Relaxed structures from a DFT study of Sr in place of Hf at the 180° domain wall on (010) in polar orthorhombic (Pca21) HfO2

They can include metastable forms and reference structures, such as a clean host or a free molecule. Learned potentials proposed many of the starting structures, and made any amorphous part.

The defect with the wall at one place (Hf71O144Sr, charge -2), relaxed in r2SCAN+rVV10:
216
Lattice="5.0433 5.2312 0 -5.0433 5.2312 0 -0.0006 0.0002 45.3435" pbc="T T T"
O -1.327 1.557 0.019
O 1.26 3.755 0.044
O -1.262 4.089 0.044
O 3.782 4.089 0.044
O -3.848 6.287 0.018
O 1.195 6.287 0.018
O -1.327 6.788 0.019
O 1.26 8.986 0.044
Hf 0.032 2.523 1.211
Hf -2.489 5.321 1.212
Hf 2.554 5.321 1.212
Hf 0.032 7.755 1.211
O 1.762 1.889 2.248
O -0.76 5.955 2.248
O 4.283 5.955 2.249
O 1.762 7.12 2.249
O -0.81 3.365 2.846
O -3.331 4.478 2.846
O 1.712 4.478 2.846
O -0.81 8.596 2.846
Hf -2.549 2.763 3.881
Hf 2.494 2.763 3.881
Hf -0.028 5.08 3.881
Hf -0.028 10.311 3.881
O -1.273 1.416 4.874
O -3.795 6.427 4.874
O 1.248 6.427 4.874
O -1.273 6.647 4.874
O 1.251 3.819 5.245
O -1.27 4.024 5.245
O 3.773 4.024 5.245
O 1.251 9.05 5.245
Hf -0.011 2.451 6.228
Hf -2.532 5.391 6.228
Hf 2.511 5.391 6.228
Hf -0.011 7.683 6.228
O 1.808 1.917 7.214
O -0.714 5.925 7.214
O 4.329 5.925 7.214
O 1.808 7.148 7.214
O -0.716 3.312 7.91
O -3.237 4.529 7.91
O 1.806 4.529 7.91
O -0.716 8.543 7.91
Hf -2.53 2.774 8.908
Hf 2.514 2.774 8.908
Hf -0.008 5.068 8.908
Hf -0.008 10.299 8.908
O -1.26 1.409 9.879
O -3.781 6.433 9.879
O 1.262 6.433 9.879
O -1.26 6.64 9.879
O 1.25 3.812 10.251
O -1.272 4.029 10.251
O 3.772 4.029 10.251
O 1.25 9.044 10.251
Hf -0.018 2.462 11.255
Hf -2.539 5.379 11.255
Hf 2.504 5.379 11.255
Hf -0.018 7.694 11.255
O 1.729 1.866 12.277
O -0.792 5.974 12.277
O 4.251 5.975 12.277
O 1.73 7.098 12.277
O -0.75 3.34 12.877
O -3.272 4.501 12.878
O 1.771 4.501 12.877
O -0.75 8.572 12.877
Hf -2.477 2.703 13.925
Hf 2.566 2.703 13.925
Hf 0.044 5.138 13.925
Hf 0.044 10.369 13.925
O -1.226 1.478 15.071
O 1.201 3.666 15.109
O -1.321 4.173 15.11
O 3.723 4.174 15.109
O -3.748 6.362 15.074
O 1.296 6.362 15.072
O -1.225 6.709 15.069
O 1.201 8.897 15.109
Hf -0.111 2.696 16.365
Hf -2.635 5.141 16.366
Hf 2.409 5.142 16.366
Hf -0.112 7.927 16.365
O -1.813 3.356 17.347
O 3.229 3.356 17.344
O 0.709 4.478 17.348
O 0.707 9.711 17.346
O 0.862 1.809 17.882
O -1.658 6.028 17.88
O 3.386 6.027 17.882
O 0.864 7.039 17.879
Hf 0.019 0.143 19.021
Hf 0.017 5.375 19.02
Hf -2.503 7.694 19.02
Hf 2.541 7.689 19.02
O 3.757 4.042 19.947
O 1.239 9.023 19.945
O 1.238 3.795 19.956
O -1.284 4.042 19.952
O -1.233 1.404 20.323
O -3.752 6.432 20.316
O 1.291 6.425 20.314
O -1.232 6.638 20.316
Hf 0.006 2.775 21.371
Hf -2.523 5.06 21.372
Hf 2.528 5.06 21.375
Hf 0.006 8.009 21.37
O -1.824 3.289 22.279
O 0.705 4.535 22.299
O -4.366 4.559 22.259
O -1.824 8.517 22.279
O 0.746 1.905 23.001
O -1.76 5.93 22.995
O 3.279 5.912 23.013
O 0.768 7.117 22.978
Hf 2.6 7.66 24.046
Hf 0.073 0.149 24.069
Hf 0.059 5.406 24.055
Hf -2.466 7.677 24.051
O 1.332 9.071 24.794
O -1.205 3.983 24.932
O 3.83 3.975 24.947
O 1.315 3.86 24.952
O -3.691 6.485 25.338
O -1.186 1.351 25.408
O 1.328 6.501 25.369
O -1.191 6.61 25.353
Hf 0.055 2.801 26.382
Hf -2.435 5.044 26.364
Hf 2.539 5.058 26.389
Hf 0.058 8.042 26.367
O -4.242 4.542 27.027
O 0.618 4.656 27.227
O -1.785 3.287 27.34
O -1.745 8.601 27.366
O 0.844 2.109 28.01
O -1.828 5.918 28.085
O 2.896 5.955 28.09
O 0.597 7.293 28.164
Sr 0.028 0.097 29.002
Hf 0.055 5.421 29.051
Hf -2.471 7.673 29.105
Hf 2.543 7.68 29.114
O 1.273 3.907 30.003
O -1.209 4.005 30.03
O 1.375 8.971 30.228
O -1.317 9.087 30.191
O 1.263 6.438 30.471
O -1.196 6.54 30.467
O -1.314 1.446 30.561
O -3.657 6.619 30.614
Hf 0.038 2.793 31.38
Hf -2.497 5.064 31.401
Hf 2.552 5.063 31.396
Hf 0.009 7.988 31.422
O 0.736 4.54 32.429
O -4.335 4.556 32.45
O -1.765 3.359 32.482
O -1.782 8.565 32.524
O 0.649 1.959 33.203
O -1.831 5.925 33.168
O 3.189 5.916 33.181
O 0.698 7.163 33.176
Hf -0.022 0.177 34.083
Hf -0.007 5.398 34.078
Hf -2.545 7.674 34.101
Hf 2.527 7.686 34.083
O 1.269 3.847 35.122
O -1.245 4.02 35.13
O 3.795 4.021 35.142
O 1.274 9.069 35.117
O -1.301 1.413 35.529
O -3.823 6.442 35.536
O 1.222 6.445 35.523
O -1.295 6.634 35.522
Hf -0.008 2.783 36.428
Hf -2.531 5.068 36.428
Hf 2.511 5.074 36.429
Hf -0.007 8.014 36.422
O -1.821 3.325 37.479
O -4.34 4.52 37.48
O 0.701 4.523 37.48
O -1.824 8.554 37.48
O 0.654 1.93 38.181
O -1.865 5.918 38.178
O 3.18 5.919 38.18
O 0.657 7.16 38.177
Hf -0.042 0.164 39.108
Hf -0.043 5.397 39.109
Hf -2.565 7.684 39.108
Hf 2.479 7.683 39.109
O 1.24 3.82 40.151
O -1.282 4.028 40.15
O 3.762 4.028 40.151
O 1.24 9.051 40.151
O -1.324 1.43 40.518
O -3.845 6.417 40.518
O 1.198 6.418 40.517
O -1.323 6.661 40.517
Hf -0.024 2.764 41.459
Hf -2.546 5.082 41.46
Hf 2.498 5.082 41.459
Hf -0.024 7.996 41.46
O -1.717 3.403 42.575
O -4.238 4.443 42.575
O 0.805 4.444 42.575
O -1.717 8.634 42.575
O 0.679 1.878 43.129
O -1.842 5.968 43.129
O 3.2 5.968 43.129
O 0.679 7.109 43.129
Hf 2.391 2.526 44.119
Hf -0.13 5.319 44.119
Hf 4.913 5.319 44.119
Hf 2.391 7.758 44.119

The defect with the wall at one place (Hf71O144Sr, charge -2), relaxed in r2SCAN+rVV10:
216
Lattice="5.0433 5.2312 0 -5.0433 5.2312 0 -0.0006 0.0002 45.3435" pbc="T T T"
Hf 0.064 2.536 1.229
Hf -2.457 5.32 1.23
Hf 2.587 5.32 1.23
Hf 0.064 7.767 1.23
O 1.768 1.875 2.209
O -0.756 5.983 2.212
O 4.29 5.982 2.21
O 1.767 7.105 2.211
O -0.911 3.423 2.744
O -3.432 4.435 2.747
O 1.612 4.433 2.745
O -0.908 8.653 2.747
Hf -2.588 2.773 3.884
Hf 2.456 2.768 3.884
Hf -0.064 5.087 3.885
Hf -0.065 10.319 3.886
O -1.286 1.439 4.809
O -3.803 6.42 4.811
O 1.238 6.42 4.816
O -1.285 6.667 4.82
O 1.185 3.824 5.18
O -1.338 4.037 5.178
O 3.706 4.03 5.18
O 1.186 9.058 5.187
Hf -0.052 2.454 6.234
Hf -2.574 5.402 6.24
Hf 2.476 5.403 6.237
Hf -0.053 7.688 6.235
O 1.777 1.945 7.143
O 4.32 5.903 7.123
O 1.777 7.174 7.143
O -0.751 5.927 7.163
O -0.815 3.347 7.842
O 1.714 4.533 7.859
O -3.326 4.55 7.878
O -0.793 8.557 7.865
Hf -2.646 2.802 8.91
Hf 2.42 2.785 8.915
Hf -0.105 5.057 8.919
Hf -0.119 10.313 8.933
O 3.665 6.624 9.657
O 1.168 1.256 9.811
O 1.16 6.48 9.796
O -1.36 6.602 9.817
O 1.146 3.852 10.217
O -1.374 3.962 10.234
O 3.645 3.977 10.202
O 1.14 9.112 10.272
Hf -0.104 2.422 11.231
Hf 2.391 5.419 11.228
Hf -0.101 7.661 11.247
Hf -2.586 5.404 11.252
O 4.199 5.918 11.887
O -0.664 5.806 12.092
O 1.7 1.863 12.229
O 1.741 7.176 12.203
O 1.784 4.546 12.95
O -0.889 8.353 12.874
O -0.643 3.17 13.028
O -2.945 4.509 12.955
Hf -0.101 5.043 13.916
Sr -0.076 10.366 13.866
Hf -2.588 2.785 13.977
Hf 2.424 2.79 13.968
O 1.163 6.459 14.894
O -1.32 6.557 14.867
O 1.27 1.376 15.056
O -1.421 1.493 15.093
O 1.15 3.923 15.331
O -1.31 4.027 15.334
O 1.268 9.018 15.425
O 3.611 3.846 15.478
Hf -0.084 7.67 16.244
Hf -0.055 2.477 16.286
Hf -2.599 5.401 16.261
Hf 2.451 5.4 16.265
O -0.782 5.924 17.293
O 4.289 5.907 17.314
O 1.719 7.105 17.346
O 1.737 1.899 17.387
O -0.746 3.301 18.041
O -3.236 4.548 18.045
O 1.784 4.539 18.032
O -0.696 8.504 18.067
Hf -2.575 2.778 18.947
Hf -0.041 5.065 18.943
Hf -0.026 10.287 18.948
Hf 2.498 2.79 18.966
O -1.322 1.394 19.98
O -3.842 6.444 20.006
O 1.197 6.445 19.994
O -1.317 6.617 19.986
O 1.247 3.83 20.386
O -1.27 4.018 20.387
O 3.775 4.021 20.4
O 1.253 9.051 20.393
Hf -0.041 2.45 21.287
Hf -2.559 5.389 21.293
Hf 2.482 5.396 21.292
Hf -0.04 7.68 21.293
O 1.775 1.909 22.344
O -0.749 5.941 22.345
O 4.292 5.943 22.345
O 1.773 7.139 22.344
O -0.705 3.303 23.041
O -3.227 4.545 23.045
O 1.817 4.545 23.043
O -0.702 8.533 23.045
Hf -2.527 2.78 23.973
Hf 2.517 2.779 23.972
Hf -0.005 5.066 23.973
Hf -0.007 10.299 23.973
O -1.288 1.412 25.016
O -3.81 6.435 25.015
O 1.234 6.435 25.015
O -1.288 6.643 25.015
O 1.275 3.802 25.381
O -1.246 4.045 25.381
O 3.797 4.046 25.382
O 1.276 9.033 25.382
Hf -0.024 2.467 26.324
Hf -2.546 5.38 26.324
Hf 2.497 5.38 26.324
Hf -0.024 7.698 26.324
O 1.669 1.829 27.439
O -0.852 6.019 27.439
O 4.191 6.019 27.439
O 1.669 7.06 27.439
O -0.727 3.353 27.993
O -3.249 4.495 27.993
O 1.794 4.495 27.993
O -0.727 8.584 27.994
Hf -2.441 2.705 28.984
Hf 2.603 2.705 28.984
Hf 0.082 5.144 28.983
Hf 0.082 10.375 28.984
O 1.279 3.675 30.226
O -1.243 4.175 30.226
O 3.801 4.175 30.226
O 1.279 8.906 30.226
O -1.306 1.475 30.252
O -3.827 6.374 30.251
O 1.216 6.374 30.251
O -1.306 6.706 30.252
Hf -0.08 2.708 31.419
Hf -2.601 5.142 31.419
Hf 2.442 5.142 31.419
Hf -0.08 7.94 31.419
O -1.81 3.343 32.456
O -4.332 4.509 32.456
O 0.711 4.509 32.456
O -1.81 8.574 32.456
O 0.761 1.867 33.053
O -1.761 5.984 33.054
O 3.282 5.984 33.054
O 0.761 7.098 33.053
Hf -0.02 0.152 34.088
Hf -0.02 5.383 34.088
Hf -2.542 7.699 34.089
Hf 2.502 7.699 34.089
O 1.225 3.816 35.081
O -1.296 4.036 35.081
O 3.747 4.036 35.081
O 1.225 9.047 35.081
O -1.299 1.412 35.453
O -3.821 6.439 35.453
O 1.223 6.439 35.453
O -1.299 6.644 35.453
Hf -0.037 2.78 36.435
Hf -2.559 5.072 36.435
Hf 2.485 5.072 36.435
Hf -0.037 8.011 36.435
O -1.855 3.314 37.422
O 3.188 3.314 37.422
O 0.666 4.537 37.422
O 0.666 9.769 37.422
O 0.668 1.919 38.118
O -1.853 5.933 38.118
O 3.19 5.933 38.118
O 0.668 7.15 38.118
Hf -0.039 0.163 39.116
Hf -0.039 5.394 39.116
Hf -2.561 7.689 39.116
Hf 2.482 7.689 39.116
O 1.212 3.823 40.086
O -1.309 4.03 40.086
O 3.734 4.03 40.086
O 1.212 9.054 40.086
O -1.297 1.419 40.459
O -3.819 6.434 40.458
O 1.224 6.434 40.459
O -1.297 6.65 40.458
Hf -0.029 2.769 41.463
Hf -2.551 5.084 41.463
Hf 2.492 5.084 41.463
Hf -0.029 8 41.463
O -1.778 3.364 42.484
O -4.299 4.488 42.485
O 0.744 4.488 42.484
O -1.777 8.596 42.484
O 0.703 1.891 43.085
O -1.818 5.961 43.085
O 3.225 5.961 43.086
O 0.703 7.123 43.085
Hf -0.091 0.094 44.133
Hf 2.431 2.528 44.133
Hf -0.09 5.325 44.133
Hf 2.431 7.76 44.133
O -1.248 1.565 45.317
O 1.182 3.755 45.279
O -1.339 4.099 45.281
O 3.704 4.099 45.282
O -3.769 6.29 45.317
O 1.274 6.29 45.318
O -1.248 6.795 45.317
O 1.182 8.987 45.281

The defect with the wall at one place (Hf71O144Sr, charge -2), relaxed in r2SCAN+rVV10:
216
Lattice="5.0433 5.2312 0 -5.0433 5.2312 0 -0.0006 0.0002 45.3435" pbc="T T T"
O -1.273 1.555 0
O 1.25 3.762 0
O -1.272 4.084 0
O 3.772 4.084 0
O -3.795 6.291 0
O 1.249 6.291 0
O -1.273 6.786 0
O 1.25 8.993 0
Hf 0.069 2.525 1.215
Hf -2.452 5.321 1.215
Hf 2.591 5.321 1.215
Hf 0.069 7.756 1.215
O 1.794 1.888 2.229
O -0.727 5.958 2.229
O 4.316 5.958 2.229
O 1.794 7.119 2.229
O -0.809 3.381 2.81
O -3.331 4.465 2.81
O 1.713 4.465 2.81
O -0.809 8.612 2.81
Hf -2.529 2.764 3.881
Hf 2.514 2.764 3.881
Hf -0.008 5.082 3.881
Hf -0.007 10.313 3.881
O -1.241 1.423 4.849
O -3.762 6.423 4.849
O 1.281 6.423 4.849
O -1.241 6.654 4.849
O 1.262 3.82 5.218
O -1.259 4.026 5.218
O 3.784 4.026 5.218
O 1.262 9.051 5.218
Hf 0.012 2.453 6.229
Hf -2.509 5.393 6.229
Hf 2.534 5.393 6.229
Hf 0.012 7.684 6.229
O 1.831 1.922 7.19
O -0.69 5.924 7.19
O 4.353 5.924 7.19
O 1.831 7.153 7.19
O -0.708 3.32 7.884
O -3.229 4.525 7.883
O 1.814 4.526 7.883
O -0.708 8.552 7.883
Hf -2.516 2.773 8.909
Hf 2.527 2.774 8.908
Hf 0.005 5.072 8.909
Hf 0.006 10.303 8.908
O -1.233 1.414 9.856
O -3.756 6.431 9.854
O 1.288 6.431 9.855
O -1.233 6.646 9.853
O 1.254 3.815 10.225
O -1.267 4.03 10.226
O 3.776 4.031 10.225
O 1.254 9.046 10.225
Hf -0.001 2.465 11.259
Hf -2.524 5.381 11.258
Hf 2.519 5.38 11.26
Hf -0.003 7.697 11.258
O 1.754 1.876 12.25
O -0.768 5.97 12.249
O 4.272 5.973 12.254
O 1.752 7.106 12.251
O -0.753 3.35 12.855
O -3.277 4.495 12.851
O 1.764 4.495 12.854
O -0.757 8.583 12.851
Hf -2.473 2.704 13.926
Hf 2.565 2.709 13.929
Hf 0.042 5.141 13.928
Hf 0.044 10.367 13.929
O -1.175 1.497 15.032
O -3.694 6.347 15.023
O 1.349 6.34 15.028
O -1.171 6.734 15.021
O 1.178 3.66 15.1
O -1.344 4.19 15.096
O 3.696 4.189 15.093
O 1.18 8.883 15.085
Hf -0.117 2.692 16.378
Hf -2.652 5.144 16.383
Hf 2.395 5.143 16.389
Hf -0.115 7.925 16.377
O -1.812 3.366 17.333
O 3.232 3.363 17.331
O 0.684 9.71 17.302
O 0.718 4.446 17.362
O 0.921 1.771 17.832
O -1.595 6.05 17.841
O 0.94 6.984 17.816
O 3.445 6.034 17.859
Hf 0.055 0.125 19.036
Hf 0.04 5.386 19.026
Hf -2.484 7.69 19.019
Hf 2.584 7.666 19.015
O 1.278 9.013 19.789
O -1.247 4.017 19.928
O 3.787 4.01 19.943
O 1.275 3.816 19.953
O -3.716 6.455 20.279
O 1.301 6.469 20.318
O -1.217 6.63 20.307
O -1.212 1.368 20.358
Hf 0.019 2.796 21.37
Hf -2.466 5.055 21.356
Hf 2.51 5.056 21.376
Hf 0.029 8.037 21.353
O -4.262 4.54 22.013
O 0.607 4.649 22.222
O -1.802 3.297 22.33
O -1.756 8.604 22.358
O 0.846 2.092 22.972
O -1.831 5.925 23.061
O 2.906 5.968 23.058
O 0.596 7.284 23.138
Sr 0.014 0.095 23.989
Hf 0.04 5.417 24.04
Hf -2.484 7.673 24.092
Hf 2.529 7.679 24.099
O 1.258 3.901 24.983
O -1.225 4.005 25.015
O 3.712 3.855 25.177
O 1.36 8.968 25.212
O -1.209 6.54 25.449
O -1.327 1.444 25.545
O 1.252 6.434 25.45
O -3.67 6.616 25.594
Hf 0.025 2.79 26.368
Hf -2.51 5.062 26.388
Hf 2.54 5.061 26.385
Hf -0.003 7.986 26.41
O 0.723 4.539 27.41
O -4.349 4.556 27.431
O -1.778 3.356 27.465
O -1.795 8.562 27.506
O 0.643 1.958 28.186
O -1.837 5.923 28.151
O 3.184 5.913 28.165
O 0.693 7.161 28.159
Hf -0.025 0.176 29.071
Hf -0.011 5.398 29.066
Hf -2.549 7.672 29.09
Hf 2.523 7.683 29.071
O 1.265 3.847 30.102
O -1.25 4.016 30.11
O 3.79 4.016 30.122
O 1.27 9.07 30.096
O -1.3 1.408 30.513
O -3.823 6.444 30.52
O 1.222 6.448 30.506
O -1.295 6.629 30.505
Hf -0.011 2.784 31.414
Hf -2.533 5.065 31.413
Hf 2.509 5.071 31.414
Hf -0.009 8.014 31.408
O -1.836 3.314 32.451
O -4.355 4.528 32.452
O 0.686 4.531 32.452
O -1.838 8.544 32.451
O 0.655 1.935 33.169
O -1.865 5.911 33.167
O 3.18 5.911 33.168
O 0.658 7.165 33.165
Hf -0.026 0.17 34.097
Hf -0.028 5.403 34.097
Hf -2.549 7.676 34.097
Hf 2.494 7.676 34.097
O 1.25 3.838 35.107
O -1.272 4.009 35.106
O 3.772 4.009 35.107
O 1.25 9.069 35.107
O -1.302 1.399 35.51
O -3.823 6.446 35.51
O 1.22 6.447 35.509
O -1.302 6.631 35.509
Hf -0.021 2.781 36.431
Hf -2.542 5.065 36.432
Hf 2.501 5.065 36.432
Hf -0.021 8.012 36.432
O -1.841 3.316 37.454
O -4.362 4.53 37.455
O 0.681 4.53 37.455
O -1.841 8.547 37.455
O 0.658 1.929 38.16
O -1.864 5.918 38.16
O 3.179 5.918 38.161
O 0.658 7.16 38.161
Hf -0.036 0.165 39.114
Hf -0.036 5.396 39.114
Hf -2.558 7.682 39.114
Hf 2.486 7.682 39.114
O 1.237 3.823 40.124
O -1.285 4.023 40.123
O 3.759 4.023 40.124
O 1.237 9.054 40.124
O -1.304 1.421 40.496
O -3.825 6.426 40.496
O 1.218 6.426 40.496
O -1.304 6.652 40.496
Hf -0.015 2.765 41.46
Hf -2.537 5.081 41.46
Hf 2.506 5.081 41.46
Hf -0.015 7.997 41.46
O -1.738 3.38 42.531
O -4.26 4.467 42.531
O 0.784 4.467 42.531
O -1.738 8.611 42.531
O 0.701 1.89 43.116
O -1.821 5.956 43.116
O 3.222 5.956 43.116
O 0.701 7.122 43.116
Hf 2.428 2.524 44.127
Hf -0.094 5.322 44.127
Hf 4.95 5.322 44.127
Hf 2.428 7.755 44.127

The defect with the wall at one place (Hf71O144Sr, charge -2), relaxed in r2SCAN+rVV10:
216
Lattice="5.0433 5.2312 0 -5.0433 5.2312 0 -0.0006 0.0002 45.3435" pbc="T T T"
O -1.291 1.556 -0.004
O -1.282 4.084 0.02
O 3.761 4.084 0.02
O -3.818 6.29 0.008
O 1.226 6.29 0.008
O -1.291 6.787 -0.004
Hf 0.051 2.533 1.212
Hf -2.46 5.334 1.217
Hf 2.583 5.335 1.217
Hf 0.051 7.764 1.212
O 1.789 1.913 2.227
O -0.737 5.975 2.234
O 4.307 5.975 2.234
O 1.789 7.144 2.227
O -0.803 3.398 2.818
O -3.328 4.488 2.818
O 1.716 4.488 2.818
O -0.803 8.629 2.818
Hf -2.527 2.784 3.88
Hf 2.516 2.784 3.88
Hf -0.005 5.102 3.885
Hf -0.005 10.333 3.885
O -1.236 1.444 4.852
O -3.758 6.448 4.851
O 1.286 6.448 4.851
O -1.235 6.676 4.852
O 1.271 3.847 5.224
O -1.252 4.046 5.225
O 3.792 4.046 5.225
O 1.271 9.078 5.224
Hf 0.024 2.476 6.23
Hf -2.497 5.423 6.228
Hf 2.547 5.423 6.228
Hf 0.024 7.707 6.23
O -0.667 0.714 7.188
O 1.856 1.956 7.188
O -0.667 5.945 7.188
O 1.856 7.188 7.188
O -0.68 3.346 7.894
O -3.203 4.559 7.894
O 1.84 4.559 7.893
O -0.68 8.577 7.894
Hf -2.496 2.812 8.911
Hf 2.547 2.812 8.911
Hf 0.027 5.098 8.913
Hf 0.026 10.329 8.912
O -1.212 1.435 9.841
O -3.735 6.479 9.841
O 1.309 6.479 9.842
O -1.212 6.666 9.841
O 1.283 3.871 10.241
O -1.239 4.044 10.241
O 3.803 4.044 10.24
O 1.283 9.102 10.242
Hf 0.04 2.482 11.249
Hf -2.481 5.438 11.247
Hf 2.563 5.437 11.247
Hf 0.039 7.713 11.248
O -0.648 0.722 12.188
O 1.876 1.97 12.186
O -0.649 5.954 12.19
O 1.873 7.199 12.19
O -0.662 3.36 12.895
O -3.186 4.57 12.895
O 1.857 4.568 12.896
O -0.663 8.59 12.893
Hf -2.476 2.818 13.93
Hf 2.567 2.818 13.931
Hf 0.049 5.114 13.932
Hf 0.046 10.347 13.934
O -1.186 1.461 14.85
O -3.706 6.481 14.855
O 1.34 6.474 14.866
O -1.18 6.69 14.858
O 1.293 3.866 15.24
O -1.23 4.072 15.233
O 3.81 4.069 15.226
O 1.291 9.094 15.236
Hf 0.043 2.51 16.284
Hf -2.468 5.437 16.282
Hf 2.572 5.422 16.285
Hf 0.049 7.734 16.282
O -0.685 0.768 17.211
O 1.822 1.946 17.243
O -0.695 6.008 17.259
O 1.817 7.156 17.267
O -0.727 8.648 17.842
O -0.711 3.432 17.868
O -3.211 4.534 17.857
O 1.815 4.557 17.891
Hf -4.963 5.159 18.936
Hf -2.432 2.77 18.951
Hf 2.621 2.762 18.955
Hf 0.084 5.153 18.974
O -1.01 1.577 19.873
O -3.559 6.337 19.947
O -1.048 6.782 19.965
O 1.223 3.695 20.147
O 3.743 4.212 20.143
O 1.446 6.363 20.085
O 1.175 8.922 20.085
O -1.286 4.176 20.23
Hf -0.049 2.653 21.445
Hf 2.498 5.196 21.429
Hf -2.565 5.294 21.407
Hf 0.033 7.829 21.47
O 3.622 6.515 22.441
O 1.311 1.602 22.549
O -3.63 3.996 22.507
O 1.237 4.217 22.623
O -1.267 6.283 22.594
O -1.345 8.843 22.569
O -1.141 3.714 22.8
O 1.138 6.753 22.841
Sr -0.016 0.051 23.921
Hf -2.494 2.631 23.9
Hf -0.026 5.257 23.964
Hf -2.529 7.839 23.968
O 1.148 3.74 25.059
O 3.627 3.962 25.199
O -1.305 4.131 25.204
O -1.337 6.651 25.175
O 1.286 8.848 25.197
O 1.074 6.292 25.444
O 3.577 6.732 25.353
O 1.252 1.308 25.53
Hf -0.106 2.715 26.386
Hf -2.67 5.065 26.404
Hf 2.41 5.06 26.39
Hf -0.113 7.903 26.36
O 0.619 9.706 27.433
O -1.861 3.312 27.501
O 0.682 4.438 27.47
O -1.859 8.508 27.491
O -1.867 5.912 28.088
O 3.154 5.894 28.111
O 0.635 7.092 28.118
O 0.598 1.873 28.164
Hf -0.102 0.116 29.063
Hf -0.092 5.347 29.054
Hf -2.63 7.646 29.066
Hf 2.429 7.64 29.064
O 1.187 3.788 30.116
O -1.332 3.985 30.117
O 3.704 3.982 30.118
O 1.185 9.017 30.099
O -3.909 6.387 30.511
O 1.131 6.39 30.498
O -1.387 6.598 30.485
O 3.656 6.595 30.497
Hf -0.093 2.734 31.408
Hf -2.612 5.028 31.411
Hf 2.427 5.029 31.415
Hf -0.094 7.966 31.403
O -1.907 3.275 32.451
O 3.138 3.276 32.453
O 0.615 4.483 32.457
O 0.616 9.713 32.452
O 0.593 1.894 33.164
O -1.927 5.875 33.161
O 3.115 5.873 33.165
O 0.595 7.124 33.159
Hf -0.091 0.132 34.092
Hf -0.091 5.365 34.094
Hf -2.615 7.639 34.095
Hf 2.428 7.638 34.095
O 1.191 3.802 35.109
O -1.332 3.974 35.107
O 3.711 3.974 35.108
O 1.19 9.033 35.108
O -3.886 6.409 35.509
O 1.158 6.411 35.508
O -1.364 6.598 35.508
O 3.68 6.598 35.509
Hf -0.078 2.747 36.429
Hf -2.599 5.034 36.431
Hf 2.445 5.034 36.431
Hf -0.078 7.979 36.429
O -1.89 3.288 37.456
O 3.153 3.288 37.456
O 0.63 4.498 37.456
O 0.63 9.729 37.456
O 0.612 1.901 38.161
O -1.911 5.888 38.161
O 3.132 5.888 38.161
O 0.612 7.132 38.161
Hf -0.08 0.139 39.112
Hf -0.08 5.37 39.112
Hf -2.602 7.654 39.114
Hf 2.441 7.654 39.113
O 1.199 3.799 40.125
O -1.324 3.999 40.126
O 3.72 3.999 40.126
O 1.199 9.03 40.125
O -1.344 1.399 40.498
O -3.866 6.399 40.497
O 1.177 6.399 40.497
O -1.344 6.63 40.498
Hf -0.051 2.743 41.457
Hf -2.571 5.061 41.462
Hf 2.472 5.061 41.462
Hf -0.051 7.974 41.457
O -1.765 3.362 42.534
O 0.754 4.443 42.535
O -1.765 8.593 42.535
O 0.754 9.674 42.535
O 0.678 1.869 43.113
O -1.848 5.934 43.12
O 3.195 5.934 43.12
O 0.678 7.1 43.113
Hf 2.398 2.511 44.123
Hf -0.112 5.312 44.129
Hf 4.931 5.312 44.129
Hf 2.398 7.742 44.123
O 1.234 3.762 45.335
O 1.234 8.993 45.335
